Relaxed structures: Fm-3m Al(110) on Pm-3m SrTl(110)

4 cells of Al(110) on 2 of SrTl(110), with [1-11] along [1-11]; the film is strained by +1.4% and +1.4% in the plane and −0.8% along its normal. The learned potential PET-MAD placed the film on the substrate, for up to three pairs of terminations. DFT then relaxed up to 6 Å on each side of the interface, with the rest of the substrate held and the rest of the film rigid, and the same atoms of each slab alone.

The strained slab of Fm-3m Al(110) alone (Al36), relaxed in r2SCAN+rVV10:
36
Lattice="4.033 5.7036 0 -4.033 5.7036 0 0 0 25.6" pbc="T T F"
Al -2.019 4.286 7.224
Al 2.014 4.286 7.224
Al -2.02 7.137 7.224
Al 2.014 7.137 7.224
Al -0.003 0.008 8.55
Al -0.003 2.86 8.55
Al -0.003 5.712 8.55
Al -0.003 8.564 8.55
Al -2.019 4.286 9.986
Al 2.014 4.286 9.986
Al -2.019 7.138 9.986
Al 2.014 7.138 9.986
Al -0.002 0.01 11.36
Al -0.002 2.861 11.36
Al -0.002 5.713 11.36
Al -0.002 8.565 11.36
Al -2.018 4.29 12.795
Al 2.015 4.29 12.795
Al -2.018 7.141 12.795
Al 2.015 7.141 12.795
Al -0.004 0.009 14.219
Al -0.004 2.861 14.219
Al -0.004 5.713 14.219
Al -0.004 8.565 14.219
Al -2.019 4.286 15.571
Al 2.014 4.286 15.571
Al -2.019 7.138 15.571
Al 2.014 7.138 15.571
Al -0.003 2.852 17.04
Al -0.003 5.703 17.04
Al 4.03 5.703 17.04
Al -0.003 8.555 17.04
Al -2.019 4.276 18.321
Al 2.014 4.276 18.321
Al -2.019 7.127 18.321
Al 2.014 7.128 18.321
